Relaxed structures: I4/mcm Ta2Ni(101) on Fm-3m Cu(100)

2 cells of Ta2Ni(101) on 8 of Cu(100), with [11-1] along [011]; the film is strained by +4.4% and +1.1% in the plane and −1.8% along its normal. The learned potential PET-MAD placed the film on the substrate, for up to three pairs of terminations. DFT then relaxed up to 6 Å on each side of the interface, with the rest of the substrate held and the rest of the film rigid, and the same atoms of each slab alone.

The interface (56 Cu, 14 Ni and 28 Ta atoms), relaxed in r2SCAN+rVV10:
98
Lattice="-5.0479 0 0 -2.5239 -10.0957 0 0 0 38.4" pbc="T T F"
Cu -5.048 -7.573 7.277
Cu -2.524 -7.573 7.277
Cu -5.048 -5.049 7.277
Cu -2.524 -5.049 7.277
Cu -5.048 -2.525 7.277
Cu -2.524 -2.525 7.277
Cu -2.524 -0.001 7.277
Cu 0 -0.001 7.277
Cu -6.311 -8.835 8.995
Cu -3.787 -8.835 8.995
Cu -6.311 -6.311 8.995
Cu -3.787 -6.311 8.995
Cu -3.787 -3.787 8.995
Cu -1.263 -3.787 8.995
Cu -3.787 -1.263 8.995
Cu -1.263 -1.263 8.995
Cu -5.047 -7.571 10.773
Cu -2.523 -7.571 10.773
Cu -5.047 -5.047 10.773
Cu -2.523 -5.047 10.773
Cu -5.047 -2.523 10.773
Cu -2.523 -2.523 10.773
Cu -2.523 0.001 10.773
Cu 0.001 0.001 10.773
Cu -6.31 -8.834 12.526
Cu -3.786 -8.834 12.526
Cu -6.31 -6.31 12.526
Cu -3.786 -6.31 12.526
Cu -3.786 -3.786 12.526
Cu -1.262 -3.786 12.526
Cu -3.786 -1.262 12.526
Cu -1.262 -1.262 12.526
Cu -7.48 -10.088 14.324
Cu -4.929 -10.088 14.323
Cu -5.042 -7.583 14.276
Cu -2.498 -7.577 14.306
Cu -5.168 -5.045 14.326
Cu -2.614 -5.049 14.34
Cu -5.085 -2.518 14.288
Cu -2.516 -2.547 14.292
Cu -3.923 -6.367 16.001
Cu -3.652 -1.278 15.971
Cu -6.055 -8.77 16.129
Cu -3.531 -8.847 16.145
Cu -4.039 -3.749 16.062
Cu -6.453 -6.349 16.169
Cu -1.494 -3.756 16.205
Cu -1.12 -1.335 16.172
Cu -2.967 -5.077 17.75
Cu -4.613 -0.041 17.753
Cu -5.321 -5.097 17.872
Cu -2.244 -0.073 17.873
Cu -4.626 -7.58 17.953
Cu -3.056 -2.524 17.953
Cu -1.958 -6.986 18.714
Cu -0.72 -1.903 18.757
Ta -3.198 -9.224 19.751
Ni -5.701 -8.726 19.802
Ta -1.775 -4.21 19.754
Ni -4.324 -3.65 19.768
Ta -4.32 -6.268 20.256
Ta -3.109 -1.241 20.282
Ta -1.882 -6.877 21.429
Ta -0.644 -1.828 21.447
Ni -6.896 -9.572 21.772
Ni -5.572 -4.519 21.782
Ta -4.412 -8.824 22.147
Ta -3.104 -3.776 22.131
Ta -4.29 -6.232 23.267
Ta -3.04 -1.184 23.27
Ni -1.759 -5.475 23.623
Ni -0.508 -0.428 23.628
Ta -6.781 -8.17 23.976
Ta -5.513 -3.121 23.985
Ta -4.308 -8.779 25.148
Ta -3.046 -3.731 25.148
Ni -2.982 -6.426 25.486
Ni -1.72 -1.378 25.486
Ta -5.499 -5.688 25.844
Ta -4.237 -0.64 25.844
Ta -6.731 -8.134 26.979
Ta -5.469 -3.086 26.979
Ni -4.202 -7.394 27.35
Ni -2.94 -2.346 27.35
Ta -2.861 -5.054 27.667
Ta -1.599 -0.006 27.667
Ta -5.452 -5.612 28.878
Ta -4.19 -0.564 28.878
Ni -5.418 -8.354 29.193
Ni -4.156 -3.306 29.193
Ta -2.901 -7.605 29.554
Ta -1.639 -2.557 29.554
Ta -4.105 -10.091 30.561
Ta -2.843 -5.043 30.561
Ni -6.639 -9.403 31.051
Ni -5.377 -4.355 31.051
Ta -5.471 -6.999 31.171
Ta -4.209 -1.951 31.171

The strained slab of I4/mcm Ta2Ni(101) alone (14 Ni and 28 Ta atoms), relaxed in r2SCAN+rVV10:
42
Lattice="-5.0479 0 0 -2.5239 -10.0957 0 0 0 25.6" pbc="T T F"
Ta -3.046 -9.187 7.089
Ta -1.784 -4.139 7.089
Ni -5.577 -8.717 7.218
Ni -4.314 -3.669 7.218
Ta -4.362 -6.353 7.691
Ta -3.1 -1.305 7.691
Ta -1.929 -6.9 8.727
Ta -0.667 -1.852 8.727
Ni -6.891 -9.617 9.087
Ni -5.629 -4.569 9.087
Ta -4.373 -8.867 9.453
Ta -3.111 -3.82 9.453
Ta -4.296 -6.271 10.588
Ta -3.034 -1.224 10.588
Ni -1.77 -5.519 10.953
Ni -0.508 -0.471 10.953
Ta -6.795 -8.206 11.289
Ta -5.533 -3.159 11.289
Ta -4.325 -8.823 12.465
Ta -3.063 -3.775 12.465
Ni -3 -6.471 12.803
Ni -1.738 -1.423 12.803
Ta -5.516 -5.732 13.161
Ta -4.254 -0.684 13.161
Ta -6.748 -8.178 14.296
Ta -5.486 -3.13 14.296
Ni -4.219 -7.438 14.667
Ni -2.958 -2.39 14.667
Ta -2.879 -5.098 14.984
Ta -1.617 -0.05 14.984
Ta -5.469 -5.657 16.195
Ta -4.207 -0.609 16.195
Ni -5.436 -8.398 16.51
Ni -4.174 -3.35 16.51
Ta -2.918 -7.649 16.871
Ta -1.656 -2.602 16.871
Ta -2.861 -5.088 17.878
Ta -1.599 -0.04 17.878
Ni -6.657 -9.447 18.368
Ni -5.395 -4.399 18.368
Ta -5.488 -7.043 18.488
Ta -4.226 -1.996 18.488

The interface (56 Cu, 14 Ni and 28 Ta atoms), relaxed in r2SCAN+rVV10:
98
Lattice="-5.0479 0 0 -2.5239 -10.0957 0 0 0 38.4" pbc="T T F"
Cu -5.048 -7.573 7.126
Cu -2.524 -7.573 7.126
Cu -5.048 -5.049 7.126
Cu -2.524 -5.049 7.126
Cu -5.048 -2.525 7.126
Cu -2.524 -2.525 7.126
Cu -2.524 -0.001 7.126
Cu 0 -0.001 7.126
Cu -6.311 -8.835 8.844
Cu -3.787 -8.835 8.844
Cu -6.311 -6.311 8.844
Cu -3.787 -6.311 8.844
Cu -3.787 -3.787 8.844
Cu -1.263 -3.787 8.844
Cu -3.787 -1.263 8.844
Cu -1.263 -1.263 8.844
Cu -5.047 -7.571 10.622
Cu -2.523 -7.571 10.622
Cu -5.047 -5.047 10.622
Cu -2.523 -5.047 10.622
Cu -5.047 -2.523 10.622
Cu -2.523 -2.523 10.622
Cu -2.523 0.001 10.622
Cu 0.001 0.001 10.622
Cu -6.31 -8.834 12.376
Cu -3.786 -8.834 12.376
Cu -6.31 -6.31 12.376
Cu -3.786 -6.31 12.376
Cu -3.786 -3.786 12.376
Cu -1.262 -3.786 12.376
Cu -3.786 -1.262 12.376
Cu -1.262 -1.262 12.376
Cu -2.534 -5.063 14.131
Cu -5.029 -2.49 14.147
Cu -2.544 -2.48 14.13
Cu -5.074 -10.09 14.161
Cu -5.053 -7.577 14.192
Cu -2.512 -7.595 14.154
Cu -5.041 -5.076 14.173
Cu -5.013 -0.011 14.159
Cu -1.311 -3.776 15.78
Cu -1.267 -1.216 15.847
Cu -3.76 -8.879 15.891
Cu -3.704 -6.325 15.941
Cu -3.759 -3.692 15.877
Cu -6.333 -8.91 15.996
Cu -6.381 -6.348 15.974
Cu -3.689 -1.219 16.246
Cu -5.011 -4.989 17.4
Cu -5.029 -7.631 17.501
Cu -5.315 -2.518 17.487
Cu -2.439 -4.527 17.804
Cu -2.648 -8.219 17.99
Cu -1.877 -0.047 17.964
Cu -2.454 -2.253 18.789
Ni -4.579 -0.756 18.892
Cu -3.64 -6.266 19.016
Ni -6.156 -6.172 19.074
Ta -4.701 -3.703 19.612
Ta -5.827 -8.703 19.669
Ta -3.372 -9.469 20.582
Ta -2.22 -4.426 20.644
Ni -0.944 -1.97 20.831
Ni -2.277 -7.086 20.929
Ta -3.427 -1.273 21.155
Ta -4.78 -6.296 21.32
Ta -4.668 -3.686 22.43
Ta -5.941 -8.795 22.466
Ni -3.424 -8.073 22.773
Ni -2.134 -2.988 22.753
Ta -0.84 -0.674 23.134
Ta -2.127 -5.717 23.162
Ta -4.697 -6.321 24.298
Ta -3.424 -1.273 24.269
Ni -4.641 -9.006 24.638
Ni -3.379 -3.958 24.638
Ta -2.11 -8.267 24.997
Ta -0.848 -3.219 24.997
Ta -2.057 -5.672 26.156
Ta -0.795 -0.624 26.156
Ni -5.857 -9.974 26.494
Ni -4.595 -4.926 26.494
Ta -4.528 -7.619 26.831
Ta -3.266 -2.572 26.831
Ta -2.074 -8.214 28.006
Ta -0.812 -3.166 28.006
Ni -5.797 -5.88 28.381
Ni -4.535 -0.832 28.381
Ta -3.289 -5.113 28.667
Ta -2.027 -0.065 28.667
Ta -4.553 -7.592 29.933
Ta -3.291 -2.544 29.933
Ni -1.976 -6.858 30.23
Ni -0.714 -1.81 30.23
Ta -6.991 -9.43 30.45
Ta -5.729 -4.382 30.45
Ta -3.263 -5.164 31.36
Ta -2.001 -0.116 31.36

The strained slab of I4/mcm Ta2Ni(101) alone (14 Ni and 28 Ta atoms), relaxed in r2SCAN+rVV10:
42
Lattice="-5.0479 0 0 -2.5239 -10.0957 0 0 0 25.6" pbc="T T F"
Ni -5.936 -5.966 6.694
Ni -4.674 -0.919 6.694
Ta -5.976 -8.741 7.216
Ta -4.714 -3.693 7.216
Ta -3.495 -9.501 8.184
Ta -2.233 -4.453 8.184
Ni -2.28 -7.07 8.383
Ni -1.018 -2.022 8.383
Ta -4.704 -6.322 8.742
Ta -3.442 -1.274 8.742
Ta -5.935 -8.768 9.964
Ta -4.673 -3.72 9.964
Ni -3.405 -8.047 10.288
Ni -2.143 -2.999 10.288
Ta -2.113 -5.718 10.672
Ta -0.851 -0.67 10.672
Ta -4.693 -6.322 11.803
Ta -3.431 -1.274 11.803
Ni -4.641 -9.001 12.16
Ni -3.379 -3.954 12.16
Ta -2.109 -8.263 12.518
Ta -0.847 -3.215 12.518
Ta -2.057 -5.668 13.677
Ta -0.795 -0.62 13.677
Ni -5.856 -9.969 14.015
Ni -4.594 -4.921 14.015
Ta -4.528 -7.615 14.353
Ta -3.266 -2.567 14.353
Ta -2.074 -8.21 15.528
Ta -0.812 -3.162 15.528
Ni -5.797 -5.875 15.903
Ni -4.535 -0.828 15.903
Ta -3.289 -5.109 16.189
Ta -2.027 -0.061 16.189
Ta -4.553 -7.587 17.455
Ta -3.291 -2.539 17.455
Ni -1.975 -6.853 17.752
Ni -0.713 -1.805 17.752
Ta -6.99 -9.426 17.972
Ta -5.728 -4.378 17.972
Ta -3.263 -5.159 18.882
Ta -2.001 -0.111 18.882

The interface (56 Cu, 14 Ni and 28 Ta atoms), relaxed in r2SCAN+rVV10:
98
Lattice="-5.0479 0 0 -2.5239 -10.0957 0 0 0 38.4" pbc="T T F"
Cu -5.048 -7.573 7.065
Cu -2.524 -7.573 7.065
Cu -5.048 -5.049 7.065
Cu -2.524 -5.049 7.065
Cu -5.048 -2.525 7.065
Cu -2.524 -2.525 7.065
Cu -2.524 -0.001 7.065
Cu 0 -0.001 7.065
Cu -6.311 -8.835 8.783
Cu -3.787 -8.835 8.783
Cu -6.311 -6.311 8.783
Cu -3.787 -6.311 8.783
Cu -3.787 -3.787 8.783
Cu -1.263 -3.787 8.783
Cu -3.787 -1.263 8.783
Cu -1.263 -1.263 8.783
Cu -5.047 -7.571 10.561
Cu -2.523 -7.571 10.561
Cu -5.047 -5.047 10.561
Cu -2.523 -5.047 10.561
Cu -5.047 -2.523 10.561
Cu -2.523 -2.523 10.561
Cu -2.523 0.001 10.561
Cu 0.001 0.001 10.561
Cu -6.31 -8.834 12.315
Cu -3.786 -8.834 12.315
Cu -6.31 -6.31 12.315
Cu -3.786 -6.31 12.315
Cu -3.786 -3.786 12.315
Cu -1.262 -3.786 12.315
Cu -3.786 -1.262 12.315
Cu -1.262 -1.262 12.315
Cu -5.077 -10.079 14.052
Cu -2.546 -10.07 14.073
Cu -5.056 -7.541 14.067
Cu -2.551 -7.534 14.125
Cu -5.026 -2.604 14.075
Cu -2.548 -2.615 14.072
Cu -4.983 -5.018 14.15
Cu -2.486 -5.023 14.181
Cu -1.302 -1.371 15.608
Cu -6.309 -8.88 15.844
Cu -6.221 -6.325 15.818
Cu -3.819 -1.315 15.767
Cu -3.943 -8.736 15.853
Cu -3.803 -6.188 16.017
Cu -1.026 -3.769 16.171
Cu -3.518 -3.68 16.259
Cu -0.263 -0.112 17.238
Cu -2.484 -7.695 17.459
Cu -2.35 -1.263 17.66
Cu -2.203 -5.469 17.761
Cu -5.207 -7.024 18.082
Cu -4.796 -4.57 18.227
Cu -4.696 -2.125 18.257
Cu -6.08 -9.418 18.493
Ta -2.259 -3.455 19.023
Ta -3.67 -8.855 19.243
Ta -3.563 -6.097 20.081
Ni -6.091 -5.383 20.257
Ta -2.422 -1.049 20.255
Ni -4.86 -0.401 20.421
Ta -6.065 -7.978 20.692
Ta -4.783 -3.053 20.699
Ta -2.316 -3.652 21.896
Ta -3.613 -8.646 21.964
Ni -2.286 -6.3 22.219
Ni -1.007 -1.291 22.298
Ta -4.837 -5.572 22.592
Ta -3.58 -0.525 22.713
Ta -6.021 -7.992 23.756
Ta -4.759 -2.997 23.765
Ni -3.486 -7.262 24.119
Ni -2.23 -2.258 24.121
Ta -3.45 -9.976 24.462
Ta -2.188 -4.928 24.462
Ta -4.774 -5.537 25.646
Ta -3.512 -0.489 25.646
Ni -4.711 -8.232 25.985
Ni -3.449 -3.184 25.985
Ta -2.179 -7.493 26.343
Ta -0.918 -2.446 26.343
Ta -3.394 -9.944 27.475
Ta -2.132 -4.896 27.475
Ni -5.935 -9.201 27.847
Ni -4.673 -4.153 27.847
Ta -4.621 -6.852 28.16
Ta -3.359 -1.804 28.16
Ta -2.181 -7.536 29.451
Ta -0.919 -2.488 29.451
Ni -5.903 -5.083 29.723
Ni -4.641 -0.035 29.723
Ta -4.606 -9.405 29.957
Ta -3.344 -4.357 29.957
Ta -4.665 -6.793 30.928
Ta -3.403 -1.745 30.928
Ni -2.268 -6.1 31.428
Ni -1.006 -1.052 31.428

The strained slab of I4/mcm Ta2Ni(101) alone (14 Ni and 28 Ta atoms), relaxed in r2SCAN+rVV10:
42
Lattice="-5.0479 0 0 -2.5239 -10.0957 0 0 0 25.6" pbc="T T F"
Ta -3.659 -8.76 6.706
Ta -2.397 -3.712 6.705
Ta -3.725 -6.125 7.631
Ta -2.463 -1.078 7.631
Ni -6.163 -5.417 7.812
Ni -4.902 -0.369 7.812
Ta -6.117 -8.057 8.085
Ta -4.855 -3.009 8.085
Ta -3.661 -8.683 9.386
Ta -2.399 -3.635 9.386
Ni -2.328 -6.345 9.693
Ni -1.067 -1.297 9.693
Ta -4.879 -5.615 10.105
Ta -3.617 -0.567 10.105
Ta -6.072 -8.045 11.202
Ta -4.81 -2.997 11.202
Ni -3.521 -7.307 11.575
Ni -2.259 -2.26 11.575
Ta -3.481 -10.002 11.912
Ta -2.219 -4.954 11.912
Ta -4.805 -5.562 13.097
Ta -3.543 -0.515 13.097
Ni -4.742 -8.258 13.435
Ni -3.48 -3.21 13.435
Ta -2.21 -7.519 13.793
Ta -0.948 -2.471 13.793
Ta -3.425 -9.969 14.925
Ta -2.163 -4.921 14.925
Ni -5.966 -9.226 15.297
Ni -4.704 -4.178 15.297
Ta -4.652 -6.878 15.61
Ta -3.39 -1.83 15.61
Ta -2.212 -7.562 16.901
Ta -0.95 -2.514 16.901
Ni -5.934 -5.109 17.174
Ni -4.672 -0.061 17.174
Ta -4.637 -9.431 17.407
Ta -3.375 -4.383 17.407
Ta -4.696 -6.818 18.379
Ta -3.434 -1.771 18.379
Ni -2.299 -6.126 18.879
Ni -1.037 -1.078 18.879
